Relaxed structures from a DFT study of gaseous SiH3(dmp); name: (3-dimethylaminopropyl)silane

They can include metastable forms and fragments. An ion may have rearranged or come apart. Learned potentials proposed many of the starting structures.

The neutral form of SiH3(dmp) (5 C, 15 H, 1 N and 1 Si atoms, singlet), relaxed in ωB97X-D3(BJ):
22
pbc="F F F"
Si -1.978 -0.595 0.413
H -1.593 -1.725 -0.472
H -2.315 0.63 -0.357
H -3.28 -1.011 1.033
C -0.824 -0.333 1.884
C 0.682 -0.312 1.606
C 1.035 0.643 0.469
N 0.361 0.25 -0.766
C 1.011 -0.869 -1.429
C 0.169 1.361 -1.682
H -1.133 0.615 2.362
H -1.062 -1.122 2.617
H 1.242 -0.015 2.509
H 1.029 -1.329 1.358
H 2.134 0.713 0.329
H 0.683 1.653 0.736
H 2.023 -0.606 -1.801
H 1.104 -1.722 -0.743
H 0.399 -1.197 -2.283
H -0.413 1.025 -2.553
H 1.128 1.785 -2.046
H -0.4 2.161 -1.184

The cation of SiH3(dmp) (5 C, 15 H, 1 N and 1 Si atoms, charge +1, doublet), relaxed in ωB97X-D3(BJ):
22
pbc="F F F"
Si -2.424 -0.169 1.088
H -0.618 0.471 -0.721
H -2.333 0.424 -0.296
H -3.608 0.404 1.768
C -0.838 0.179 2.052
C 0.486 -0.437 1.571
C 1.123 0.236 0.362
N 0.33 0.124 -0.918
C 0.177 -1.285 -1.386
C 0.914 0.988 -1.987
H -0.734 1.275 2.157
H -1.04 -0.189 3.072
H 1.238 -0.342 2.371
H 0.382 -1.522 1.405
H 2.114 -0.188 0.143
H 1.246 1.314 0.546
H 1.176 -1.708 -1.557
H -0.356 -1.868 -0.625
H -0.4 -1.287 -2.319
H 0.287 0.921 -2.885
H 1.928 0.633 -2.21
H 0.95 2.025 -1.631

The neutral form of SiH2(dmp) (5 C, 14 H, 1 N and 1 Si atoms, doublet), relaxed in ωB97X-D3(BJ):
21
pbc="F F F"
Si 1.756 -0.505 0.917
H 1.678 0.811 1.629
H 2.943 -1.215 1.534
C 0.25 -1.572 1.365
C -1.091 -0.943 0.978
C -1.057 -0.448 -0.467
N 0.028 0.518 -0.656
C 0.509 0.57 -2.029
C -0.31 1.848 -0.166
H 0.366 -2.552 0.867
H 0.285 -1.777 2.448
H -1.922 -1.659 1.089
H -1.32 -0.102 1.653
H -0.855 -1.306 -1.129
H -2.032 -0.019 -0.777
H -0.273 0.922 -2.732
H 0.847 -0.429 -2.342
H 1.369 1.253 -2.091
H -0.644 1.797 0.879
H -1.11 2.318 -0.772
H 0.583 2.489 -0.2

The cation of SiH2(dmp) (5 C, 14 H, 1 N and 1 Si atoms, charge +1, singlet), relaxed in ωB97X-D3(BJ):
21
pbc="F F F"
Si -1.533 0.371 0.244
H -1.805 1.04 1.531
H -2.177 1.05 -0.896
C -1.495 -1.489 0.17
C -0.008 -1.851 -0.061
C 0.684 -0.684 -0.764
N 0.309 0.598 -0.055
C 1.021 0.703 1.257
C 0.63 1.79 -0.892
H -1.904 -1.967 1.072
H -2.117 -1.821 -0.676
H 0.492 -2.073 0.893
H 0.098 -2.754 -0.679
H 0.319 -0.585 -1.797
H 1.781 -0.765 -0.79
H 0.747 1.65 1.738
H 2.105 0.673 1.081
H 0.731 -0.129 1.911
H 1.716 1.839 -1.054
H 0.294 2.698 -0.374
H 0.114 1.707 -1.857

The anion of SiH2(dmp) (5 C, 14 H, 1 N and 1 Si atoms, charge -1, singlet), relaxed in ωB97X-D3(BJ):
21
pbc="F F F"
Si -2.275 -1.273 3.022
H -2.048 0.21 3.395
H -0.904 -1.752 3.551
C -1.758 -1.113 1.141
C -0.437 -0.397 0.847
C -0.138 -0.255 -0.646
N 1.203 0.249 -0.971
C 1.428 0.228 -2.401
C 1.442 1.576 -0.435
H -1.73 -2.133 0.709
H -2.584 -0.592 0.619
H -0.471 0.595 1.329
H 0.394 -0.943 1.326
H -0.232 -1.248 -1.119
H -0.915 0.394 -1.118
H 0.733 0.9 -2.959
H 1.288 -0.794 -2.789
H 2.46 0.543 -2.63
H 1.365 1.568 0.66
H 0.719 2.331 -0.826
H 2.458 1.908 -0.705
